Relaxed crystal structures

FeScTaO5 (P4/nmm), relaxed in r2SCAN+U:
{"group": "P4/nmm", "origin": 2, "cell": {"a": 6.59, "c": 5.883}, "sites": [["Fe", "2a", 0.75, 0.25, 0], ["Sc", "2b", 0.75, 0.25, 0.5], ["Ta", "2c", 0.25, 0.25, 0.3214], ["O", "2c", 0.25, 0.25, 0.6212], ["O", "8i", 0.25, 0.5438, 0.2523]]}

FeScTaO5 (Cmc21), relaxed in r2SCAN+U:
{"group": "Cmc2_1", "cell": {"a": 3.897, "b": 10.217, "c": 10.339}, "sites": [["Fe", "4a", 0, 0.1874, 0.25], ["Sc", "4a", 0, 0.141, 0.5721], ["Ta", "4a", 0, 0.1327, 0.939], ["O", "4a", 0, 0.7829, 0.2635], ["O", "4a", 0, 0.0498, 0.1129], ["O", "4a", 0, 0.0432, 0.3874], ["O", "4a", 0, 0.2984, 0.0586], ["O", "4a", 0, 0.3244, 0.4378]]}

FeScTaO5 (Cc), relaxed in r2SCAN+U:
{"group": "Cc", "cell": {"a": 10.53, "b": 5.318, "c": 7.243, "beta": 110.6}, "sites": [["Sc", "4a", 0, -0.0121, 0], ["Fe", "4a", 0.1367, 0.4934, 0.2173], ["Ta", "4a", 0.8683, 0.5001, 0.7658], ["O", "4a", 0.983, 0.8021, 0.2472], ["O", "4a", 0.9021, 0.3438, 0.0372], ["O", "4a", 0.0695, 0.6491, 0.9322], ["O", "4a", 0.8153, 0.8155, 0.8388], ["O", "4a", 0.1943, 0.1359, 0.1517]]}

FeScTaO5 (P21/c), relaxed in r2SCAN+U:
{"group": "P2_1/c", "cell": {"a": 9.562, "b": 5.25, "c": 7.718, "beta": 110.96}, "sites": [["Ta", "4e", 0.8493, 0.2516, 0.7265], ["Fe", "4e", 0.7809, 0.7422, 0.4901], ["Sc", "4e", 0.5263, 0.7542, 0.1149], ["O", "4e", 0.9549, 0.5728, 0.1772], ["O", "4e", 0.8517, 0.13, 0.9573], ["O", "4e", 0.7463, 0.5628, 0.7339], ["O", "4e", 0.661, 0.0683, 0.5688], ["O", "4e", 0.5613, 0.6065, 0.3713]]}

FeScTaO5 (Cmc21), relaxed in r2SCAN+U:
{"group": "Cmc2_1", "cell": {"a": 3.849, "b": 10.329, "c": 10.36}, "sites": [["Sc", "4a", 0, 0.1923, 0.25], ["Fe", "4a", 0, 0.1401, 0.5699], ["Ta", "4a", 0, 0.1285, 0.9434], ["O", "4a", 0, 0.7647, 0.272], ["O", "4a", 0, 0.0527, 0.114], ["O", "4a", 0, 0.0418, 0.381], ["O", "4a", 0, 0.2949, 0.0663], ["O", "4a", 0, 0.3324, 0.4259]]}

FeScTaO5 (P21/c), relaxed in r2SCAN+U:
{"group": "P2_1/c", "cell": {"a": 5.465, "b": 10.351, "c": 7.789, "beta": 110.8}, "sites": [["Ta", "4e", 0.7713, 0.9355, 0.8163], ["Sc", "4e", 0.7737, 0.9308, 0.3204], ["Fe", "4e", 0.8773, 0.2517, 0.8433], ["O", "4e", 0.9321, 0.756, 0.8595], ["O", "4e", 0.612, 0.1088, 0.7733], ["O", "4e", 0.5769, 0.1174, 0.272], ["O", "4e", 0.1273, 0.0584, 0.914], ["O", "4e", 0.115, 0.0628, 0.3958]]}

FeScTaO5 (P-1), relaxed in r2SCAN+U:
{"group": "P-1", "cell": {"a": 5.828, "b": 5.31, "c": 7.31, "alpha": 89.57, "beta": 108.34, "gamma": 116.47}, "sites": [["Sc", "1a", 0, 0, 0], ["Sc", "1b", 0, 0, 0.5], ["Ta", "2i", 0.2627, 0.6325, 0.2242], ["Fe", "2i", 0.2728, 0.6263, 0.7183], ["O", "2i", 0.0253, 0.8106, 0.2562], ["O", "2i", 0.1652, 0.7344, 0.9578], ["O", "2i", 0.1478, 0.4154, 0.4263], ["O", "2i", 0.3687, 0.3621, 0.1534], ["O", "2i", 0.3952, 0.0583, 0.6588]]}

FeScTaO5 (P21/c), relaxed in r2SCAN+U:
{"group": "P2_1/c", "cell": {"a": 10.155, "b": 5.298, "c": 7.467, "beta": 110.89}, "sites": [["Sc", "4e", 0.8645, 0.2416, 0.7365], ["Ta", "4e", 0.761, 0.7602, 0.4854], ["Fe", "4e", 0.4908, 0.7564, 0.099], ["O", "4e", 0.9373, 0.5855, 0.1447], ["O", "4e", 0.8434, 0.0665, 0.9744], ["O", "4e", 0.7552, 0.5906, 0.7481], ["O", "4e", 0.6762, 0.0558, 0.568], ["O", "4e", 0.5593, 0.6364, 0.3737]]}

FeScTaO5 (Pbca), relaxed in r2SCAN+U:
{"group": "Pbca", "cell": {"a": 7.79, "b": 10.217, "c": 10.349}, "sites": [["Ta", "8c", 0.8737, 0.8854, 0.9356], ["Sc", "8c", 0.3762, 0.8871, 0.9308], ["Fe", "8c", 0.8738, 0.9387, 0.2517], ["O", "8c", 0.8765, 0.966, 0.7561], ["O", "8c", 0.8723, 0.8056, 0.1089], ["O", "8c", 0.3756, 0.7888, 0.1174], ["O", "8c", 0.8822, 0.0627, 0.0587], ["O", "8c", 0.367, 0.0586, 0.0625]]}

FeScTaO5 (P21), relaxed in r2SCAN+U:
{"group": "P2_1", "cell": {"a": 5.466, "b": 10.368, "c": 7.792, "beta": 110.88}, "sites": [["Ta", "2a", 0.7745, 0.935, 0.5662], ["Ta", "2a", 0.2283, 0.0661, 0.9352], ["Fe", "2a", 0.7704, 0.9276, 0.073], ["Sc", "2a", 0.2256, 0.0633, 0.4297], ["Fe", "2a", 0.8758, 0.2502, 0.5922], ["Sc", "2a", 0.1171, 0.7513, 0.9079], ["O", "2a", 0.9453, 0.7513, 0.6191], ["O", "2a", 0.0377, 0.2397, 0.8867], ["O", "2a", 0.612, 0.1054, 0.5246], ["O", "2a", 0.3905, 0.8943, 0.9822], ["O", "2a", 0.5678, 0.1289, 0.025], ["O", "2a", 0.4286, 0.8789, 0.4789], ["O", "2a", 0.1308, 0.0612, 0.6656], ["O", "2a", 0.8876, 0.9332, 0.8372], ["O", "2a", 0.1089, 0.0675, 0.1449], ["O", "2a", 0.8954, 0.9308, 0.3615]]}

FeScTaO5 (P-1), relaxed in r2SCAN+U:
{"group": "P-1", "cell": {"a": 5.907, "b": 5.293, "c": 7.269, "alpha": 90.06, "beta": 108.83, "gamma": 116.36}, "sites": [["Fe", "1a", 0, 0, 0], ["Fe", "1b", 0, 0, 0.5], ["Ta", "2i", 0.2631, 0.644, 0.2239], ["Sc", "2i", 0.2709, 0.6214, 0.7211], ["O", "2i", 0.012, 0.7935, 0.256], ["O", "2i", 0.1661, 0.7241, 0.951], ["O", "2i", 0.1637, 0.4353, 0.4342], ["O", "2i", 0.3667, 0.3686, 0.1557], ["O", "2i", 0.3975, 0.0395, 0.6616]]}

FeScTaO5 (Cc), relaxed in r2SCAN+U:
{"group": "Cc", "cell": {"a": 15.343, "b": 5.092, "c": 5.613, "beta": 123.95}, "sites": [["Ta", "4a", 0, 0.2461, 0], ["Fe", "4a", 0.1797, 0.2613, 0.9297], ["Sc", "4a", 0.8043, 0.2473, 0.06], ["O", "4a", 0.0368, 0.55, 0.2782], ["O", "4a", 0.1449, 0.0989, 0.2481], ["O", "4a", 0.2467, 0.5444, 0.2461], ["O", "4a", 0.3566, 0.1014, 0.2923], ["O", "4a", 0.454, 0.5602, 0.2419]]}

MgScTaO5 (P21/c), relaxed in r2SCAN+U:
{"group": "P2_1/c", "cell": {"a": 5.421, "b": 10.254, "c": 7.765, "beta": 110.9}, "sites": [["Ta", "4e", 0.7714, 0.9335, 0.8157], ["Sc", "4e", 0.7718, 0.9306, 0.3205], ["Mg", "4e", 0.8802, 0.2513, 0.8444], ["O", "4e", 0.9539, 0.7548, 0.8645], ["O", "4e", 0.6155, 0.1077, 0.7715], ["O", "4e", 0.5781, 0.1207, 0.2747], ["O", "4e", 0.1278, 0.0632, 0.9142], ["O", "4e", 0.1091, 0.0677, 0.3946]]}

MgScTaO5 (P-1), relaxed in r2SCAN+U:
{"group": "P-1", "cell": {"a": 5.82, "b": 5.274, "c": 7.222, "alpha": 89.4, "beta": 108.28, "gamma": 116.93}, "sites": [["Sc", "1a", 0, 0, 0], ["Sc", "1b", 0, 0, 0.5], ["Ta", "2i", 0.2675, 0.632, 0.2257], ["Mg", "2i", 0.2676, 0.6293, 0.7198], ["O", "2i", 0.0173, 0.8004, 0.2547], ["O", "2i", 0.164, 0.7326, 0.9526], ["O", "2i", 0.1632, 0.4255, 0.4369], ["O", "2i", 0.3718, 0.3642, 0.155], ["O", "2i", 0.3912, 0.0444, 0.6616]]}
